Relaxed structures: P63/mmc Zn(0001) on P21/c MoO2(010)

13 cells of Zn(0001) on 3 of MoO2(010), with [2-750] along [201]; the film is strained by +3.1% and +0.9% in the plane and −4.5% along its normal. The learned potential PET-MAD placed the film on the substrate, for up to three pairs of terminations. DFT then relaxed up to 6 Å on each side of the interface, with the rest of the substrate held and the rest of the film rigid, and the same atoms of each slab alone.

The interface (Mo30O60Zn65), relaxed in r2SCAN+rVV10:
155
Lattice="-8.2324 4.8711 0 -8.3689 -4.8711 0 0 0 35.84" pbc="T T F"
O -16.44 0.01 6.575
O -10.906 0.01 6.575
O -5.373 0.01 6.575
O -9.224 -2.168 6.869
O -11.922 2.703 6.869
O -6.389 2.703 6.869
Mo -8.997 -3.776 7.921
Mo -11.696 1.095 7.921
Mo -6.162 1.095 7.921
Mo -10.336 -1.106 8.018
Mo -4.802 -1.106 8.018
Mo -7.501 3.765 8.018
O -10.668 -2.933 8.787
O -5.134 -2.933 8.787
O -7.832 1.938 8.787
O -12.076 -0.635 8.852
O -6.543 -0.635 8.852
O -9.241 4.236 8.852
O -7.916 -3.039 9.244
O -10.615 1.832 9.244
O -5.081 1.832 9.244
O -14.702 -0.439 9.315
O -9.169 -0.439 9.315
O -3.635 -0.439 9.315
Mo -6.308 -3.488 10.337
Mo -9.007 1.383 10.337
Mo -3.473 1.383 10.337
Mo -13.149 -1.392 10.398
Mo -7.615 -1.392 10.398
Mo -10.313 3.479 10.398
O -12.966 0.44 11.278
O -7.432 0.44 11.278
O -1.898 0.44 11.278
O -11.517 -1.836 11.392
O -5.983 -1.836 11.392
O -8.682 3.035 11.392
O -7.412 -4.286 11.698
O -10.111 0.585 11.698
O -4.577 0.585 11.698
O -8.861 -1.997 11.785
O -11.56 2.874 11.785
O -6.026 2.874 11.785
Mo -9.038 -3.832 12.74
Mo -11.737 1.039 12.74
Mo -6.203 1.039 12.74
Mo -10.399 -1.039 12.816
Mo -4.865 -1.039 12.816
Mo -7.563 3.832 12.816
O -10.586 -2.885 13.706
O -5.062 -2.884 13.726
O -7.755 1.978 13.718
O -12.063 -0.615 13.8
O -6.53 -0.615 13.815
O -9.223 4.254 13.807
O -7.939 -3.05 14.18
O -10.63 1.823 14.168
O -5.087 1.822 14.162
O -14.716 -0.45 14.274
O -9.187 -0.465 14.278
O -3.638 -0.459 14.264
Mo -3.421 1.401 15.146
Mo -6.281 -3.47 15.171
Mo -13.132 -1.395 15.227
Mo -7.606 -1.396 15.248
Mo -8.981 1.392 15.161
Mo -10.301 3.475 15.243
O -12.913 0.468 16.103
O -7.384 0.461 16.126
O -1.844 0.479 16.099
O -11.461 -1.821 16.211
O -5.934 -1.804 16.234
O -8.602 3.049 16.198
O -4.479 0.633 16.625
O -7.338 -4.222 16.677
O -10.027 0.633 16.659
O -8.778 -1.947 16.839
O -11.479 2.906 16.762
O -5.918 2.911 16.757
Mo -6.187 1.027 17.522
Mo -9.061 -3.906 17.599
Mo -11.783 1.02 17.56
Mo -7.615 3.845 17.649
Mo -10.507 -1.049 17.699
Mo -4.895 -1.024 17.656
O -5.026 -2.866 18.472
O -7.687 1.937 18.534
O -9.396 4.119 18.492
O -10.715 -2.961 18.566
O -12.197 -0.598 18.665
O -6.616 -0.574 18.722
Zn -9.31 1.121 18.956
Zn -8.029 -1.831 19.101
Zn -4.098 1.621 19.333
Zn -15.536 0.618 20.089
Zn -6.537 2.837 20.162
Zn -9.774 -3.337 20.399
Zn -5.294 -2.6 20.405
Zn -3.436 -0.684 20.359
Zn -13.022 -0.292 20.391
Zn -5.831 0.163 20.414
Zn -9.175 3.694 20.411
Zn -9.754 -0.688 20.547
Zn -10.986 1.728 20.536
Zn -6.853 -2.78 22.411
Zn -11.856 -1.348 22.419
Zn -7.478 -0.152 22.442
Zn -3.002 0.96 22.405
Zn -8 2.495 22.398
Zn -8.703 -4.606 22.494
Zn -4.952 -0.953 22.55
Zn -12.466 1.288 22.545
Zn -5.509 1.747 22.459
Zn -9.332 -2.042 22.597
Zn -14.425 -0.531 22.553
Zn -9.889 0.671 22.615
Zn -10.554 3.268 22.593
Zn -9.79 -3.529 24.716
Zn -5.305 -2.405 24.716
Zn -7.848 -1.656 24.716
Zn -10.392 -0.906 24.716
Zn -3.363 -0.531 24.716
Zn -12.936 -0.157 24.716
Zn -5.907 0.218 24.716
Zn -15.479 0.593 24.716
Zn -8.45 0.967 24.716
Zn -10.994 1.717 24.716
Zn -3.965 2.091 24.716
Zn -6.508 2.841 24.716
Zn -9.052 3.59 24.716
Zn -8.739 -4.642 26.942
Zn -6.797 -2.769 26.942
Zn -9.341 -2.02 26.942
Zn -11.884 -1.27 26.942
Zn -4.855 -0.895 26.942
Zn -14.428 -0.521 26.942
Zn -7.399 -0.146 26.942
Zn -9.942 0.603 26.942
Zn -2.913 0.978 26.942
Zn -12.486 1.353 26.942
Zn -5.457 1.728 26.942
Zn -8 2.477 26.942
Zn -10.544 3.226 26.942
Zn -9.795 -3.519 29.255
Zn -5.309 -2.395 29.255
Zn -7.853 -1.646 29.255
Zn -10.396 -0.896 29.255
Zn -3.368 -0.522 29.255
Zn -12.94 -0.147 29.255
Zn -5.911 0.228 29.255
Zn -15.484 0.602 29.255
Zn -8.455 0.977 29.255
Zn -10.998 1.727 29.255
Zn -3.969 2.101 29.255
Zn -6.513 2.851 29.255
Zn -9.056 3.6 29.255

The strained slab of P63/mmc Zn(0001) alone (Zn65), relaxed in r2SCAN+rVV10:
65
Lattice="-8.2324 4.8711 0 -8.3689 -4.8711 0 0 0 22.4" pbc="T T F"
Zn -9.782 -3.598 6.624
Zn -5.297 -2.474 6.624
Zn -7.84 -1.725 6.624
Zn -10.384 -0.975 6.624
Zn -3.355 -0.6 6.624
Zn -12.927 -0.226 6.624
Zn -5.898 0.149 6.624
Zn -15.471 0.524 6.624
Zn -8.442 0.898 6.624
Zn -10.985 1.648 6.624
Zn -3.957 2.022 6.624
Zn -6.5 2.772 6.624
Zn -9.044 3.521 6.624
Zn -6.794 -2.825 8.956
Zn -9.337 -2.075 8.956
Zn -11.881 -1.326 8.956
Zn -4.852 -0.951 8.956
Zn -14.424 -0.577 8.956
Zn -7.395 -0.202 8.956
Zn -0.366 0.173 8.956
Zn -9.939 0.547 8.956
Zn -2.91 0.922 8.956
Zn -12.482 1.297 8.956
Zn -5.453 1.672 8.956
Zn -7.997 2.421 8.956
Zn -10.54 3.17 8.956
Zn -9.784 -3.589 11.199
Zn -5.299 -2.465 11.199
Zn -7.842 -1.716 11.199
Zn -10.386 -0.966 11.199
Zn -3.357 -0.591 11.199
Zn -12.929 -0.217 11.199
Zn -5.9 0.158 11.199
Zn -15.473 0.533 11.199
Zn -8.444 0.907 11.199
Zn -10.987 1.657 11.199
Zn -3.959 2.031 11.199
Zn -6.502 2.781 11.199
Zn -9.046 3.53 11.199
Zn -6.791 -2.829 13.425
Zn -9.334 -2.079 13.425
Zn -11.878 -1.33 13.425
Zn -4.849 -0.955 13.425
Zn -14.421 -0.581 13.425
Zn -7.392 -0.206 13.425
Zn -0.363 0.169 13.425
Zn -9.936 0.544 13.425
Zn -2.907 0.918 13.425
Zn -12.479 1.293 13.425
Zn -5.451 1.668 13.425
Zn -7.994 2.417 13.425
Zn -10.538 3.166 13.425
Zn -9.788 -3.579 15.738
Zn -5.303 -2.455 15.738
Zn -7.847 -1.706 15.738
Zn -10.39 -0.956 15.738
Zn -3.361 -0.582 15.738
Zn -12.934 -0.207 15.738
Zn -5.905 0.168 15.738
Zn -15.477 0.543 15.738
Zn -8.448 0.917 15.738
Zn -10.992 1.667 15.738
Zn -3.963 2.041 15.738
Zn -6.507 2.791 15.738
Zn -9.05 3.54 15.738
